Relaxed structures: P4/mmm TaRu(101) on Cmcm TiSi2(021)

6 cells of TaRu(101) on 3 of TiSi2(021), with [010] along [31-2]; the film is strained by +1.9% and −4.6% in the plane and +1.5% along its normal. The learned potential PET-MAD placed the film on the substrate, for up to three pairs of terminations. DFT then relaxed up to 6 Å on each side of the interface, with the rest of the substrate held and the rest of the film rigid, and the same atoms of each slab alone.

The interface (36 Ru, 48 Si, 36 Ta and 24 Ti atoms), relaxed in r2SCAN+rVV10:
144
Lattice="5.2836 7.6333 0 -5.2836 7.6333 0 0 0 38.4" pbc="T T F"
Si -0.002 2.652 6.773
Si -1.763 10.286 6.773
Si 1.759 10.286 6.773
Si -3.523 6.154 7.131
Si 0 6.154 7.131
Si 3.522 6.154 7.131
Ti -3.524 8.674 7.824
Ti -0.001 8.674 7.824
Ti 3.521 8.674 7.824
Ti -1.762 4.281 8.049
Ti 1.76 4.281 8.049
Ti -0.001 11.914 8.049
Si -1.76 6.868 8.65
Si 1.762 6.868 8.65
Si 0.001 14.501 8.65
Si -0.001 2.443 9.08
Si -1.762 10.077 9.08
Si 1.76 10.077 9.08
Si -0.002 4.677 9.876
Si -1.763 12.31 9.876
Si 1.759 12.31 9.876
Si -3.52 7.742 10.278
Si 0.002 7.742 10.278
Si 3.524 7.742 10.278
Ti -1.762 2.666 10.948
Ti 1.76 2.666 10.948
Ti -0.001 10.3 10.948
Ti -1.762 5.973 11.214
Ti 1.761 5.973 11.214
Ti 0 13.607 11.214
Si 0 0.902 11.834
Si -1.761 8.536 11.834
Si 1.761 8.536 11.834
Si 0 4.025 12.2
Si -1.761 11.659 12.2
Si 1.761 11.659 12.2
Si -3.522 6.251 13.04
Si 0 6.251 13.04
Si 3.522 6.251 13.04
Si -3.526 9.37 13.427
Si 0.011 9.385 13.42
Si 3.528 9.376 13.447
Ti -1.736 4.301 14.102
Ti 1.743 4.309 14.068
Ti -0.008 11.962 14.065
Ti -1.756 7.611 14.341
Ti 1.752 7.629 14.343
Ti 0.005 15.227 14.32
Si -1.753 10.197 15.004
Si 1.76 10.206 15.048
Si 0.006 2.52 15.073
Si -3.463 5.643 15.342
Si 3.444 5.7 15.322
Si 0.012 5.708 15.359
Si -3.499 7.886 16.157
Si 3.535 7.94 16.206
Si -0.035 7.972 16.159
Si 1.807 3.422 16.587
Si -0.029 11.063 16.586
Si -1.729 3.33 16.721
Ti -0.042 13.638 16.98
Ti 1.688 6.07 17.222
Ti -1.641 5.876 17.259
Ti 1.717 9.305 17.479
Ti 0.133 1.499 17.615
Ti -1.861 9.274 17.552
Si -1.734 12.097 18.123
Si 0.237 4.104 18.19
Si 1.522 12.042 18.27
Si -3.499 7.1 18.361
Si -0.062 7.638 18.439
Si 3.539 7.354 18.508
Ta -1.817 3.154 19.446
Ta -0.042 13.485 19.921
Ta -0.068 5.734 20.154
Ta 1.738 8.341 20.177
Ru -2.651 5.81 20.347
Ta -1.737 10.88 20.329
Ru 0.87 3.215 20.44
Ru 2.604 5.749 20.361
Ta -3.564 8.468 20.392
Ru 0.924 10.908 20.381
Ru -0.982 8.427 20.479
Ru 4.378 8.439 20.475
Ru -0.915 4.541 22.532
Ta -1.771 7.048 22.548
Ru 0.853 7.088 22.532
Ta 3.51 7.074 22.528
Ru -0.891 12.186 22.534
Ta 1.762 12.153 22.469
Ta -0.065 2.046 22.598
Ta 1.722 4.56 22.56
Ru -4.427 7.069 22.555
Ta 0.014 9.608 22.569
Ru 2.614 9.632 22.564
Ru -2.666 9.651 22.637
Ru 0.887 3.27 24.746
Ru -2.657 5.797 24.709
Ru 2.642 5.821 24.706
Ru 4.408 8.344 24.722
Ru -0.878 8.352 24.72
Ru 0.877 10.924 24.699
Ta -1.759 3.24 24.932
Ta 0.008 5.771 24.911
Ta -3.503 8.308 24.92
Ta 1.783 8.333 24.918
Ta -1.729 10.879 24.926
Ta 0.02 13.407 24.917
Ta 0.397 1.73 27.166
Ru -0.483 4.274 27.166
Ta 2.159 4.274 27.166
Ru -4.006 6.819 27.166
Ta -1.364 6.819 27.166
Ru 1.278 6.819 27.166
Ta 3.92 6.819 27.166
Ru -2.244 9.363 27.166
Ta 0.397 9.363 27.166
Ru 3.039 9.363 27.166
Ru -0.483 11.908 27.166
Ta 2.159 11.908 27.166
Ta -1.318 2.974 29.456
Ru 1.325 2.971 29.463
Ru -2.198 5.516 29.463
Ta 0.443 5.519 29.456
Ru 3.086 5.516 29.463
Ta -3.08 8.063 29.456
Ru -0.437 8.06 29.463
Ta 2.204 8.063 29.456
Ru 4.847 8.06 29.463
Ta -1.318 10.608 29.456
Ru 1.325 10.604 29.463
Ta 0.443 13.152 29.456
Ru -0.433 4.237 31.536
Ru -3.956 6.781 31.536
Ru 1.328 6.781 31.536
Ru -2.195 9.325 31.536
Ru 3.089 9.325 31.536
Ru -0.433 11.87 31.536
Ta 0.444 1.7 31.786
Ta 2.205 4.244 31.786
Ta -1.317 6.789 31.786
Ta 3.966 6.789 31.786
Ta 0.444 9.333 31.786
Ta 2.205 11.878 31.786

The strained slab of P4/mmm TaRu(101) alone (36 Ru and 36 Ta atoms), relaxed in r2SCAN+rVV10:
72
Lattice="5.2836 7.6333 0 -5.2836 7.6333 0 0 0 25.6" pbc="T T F"
Ta -2.186 3.484 6.944
Ta -0.425 6.028 6.944
Ta -3.947 8.573 6.944
Ta 1.336 8.573 6.944
Ta -2.186 11.117 6.944
Ta -0.425 13.662 6.944
Ru 0.459 3.491 7.239
Ru -3.064 6.036 7.239
Ru 2.22 6.036 7.239
Ru -1.302 8.58 7.239
Ru 3.981 8.58 7.239
Ru 0.459 11.125 7.239
Ta -0.429 2.224 9.289
Ru -1.311 4.777 9.3
Ta 1.333 4.768 9.289
Ru -4.834 7.322 9.3
Ta -2.19 7.313 9.289
Ru 0.45 7.322 9.3
Ta 3.094 7.313 9.289
Ru -3.073 9.866 9.3
Ta -0.429 9.857 9.289
Ru 2.211 9.866 9.3
Ru -1.312 12.411 9.3
Ta 1.333 12.402 9.289
Ru 0.482 3.487 11.464
Ru -3.04 6.031 11.464
Ru 2.244 6.031 11.464
Ru -1.279 8.576 11.464
Ru 4.005 8.576 11.464
Ru 0.482 11.12 11.464
Ta -2.147 3.457 11.69
Ta -0.385 6.002 11.69
Ta -3.908 8.546 11.69
Ta 1.376 8.546 11.69
Ta -2.147 11.091 11.69
Ta -0.385 13.635 11.69
Ta 0.012 1.953 13.93
Ru -0.868 4.497 13.93
Ta 1.773 4.497 13.93
Ru -4.391 7.042 13.93
Ta -1.749 7.042 13.93
Ru 0.893 7.042 13.93
Ta 3.535 7.042 13.93
Ru -2.63 9.586 13.93
Ta 0.012 9.586 13.93
Ru 2.654 9.586 13.93
Ru -0.868 12.131 13.93
Ta 1.773 12.131 13.93
Ta -1.704 3.197 16.22
Ru 0.94 3.194 16.227
Ru -2.583 5.738 16.227
Ta 0.058 5.742 16.22
Ru 2.701 5.738 16.227
Ta -3.465 8.286 16.22
Ru -0.822 8.283 16.227
Ta 1.819 8.286 16.22
Ru 4.462 8.283 16.227
Ta -1.704 10.831 16.22
Ru 0.939 10.827 16.227
Ta 0.058 13.375 16.22
Ru -0.819 4.459 18.3
Ru -4.341 7.004 18.3
Ru 0.943 7.004 18.3
Ru -2.58 9.548 18.3
Ru 2.704 9.548 18.3
Ru -0.819 12.093 18.3
Ta 0.059 1.923 18.55
Ta 1.82 4.467 18.55
Ta -1.703 7.012 18.55
Ta 3.581 7.012 18.55
Ta 0.059 9.556 18.55
Ta 1.82 12.101 18.55
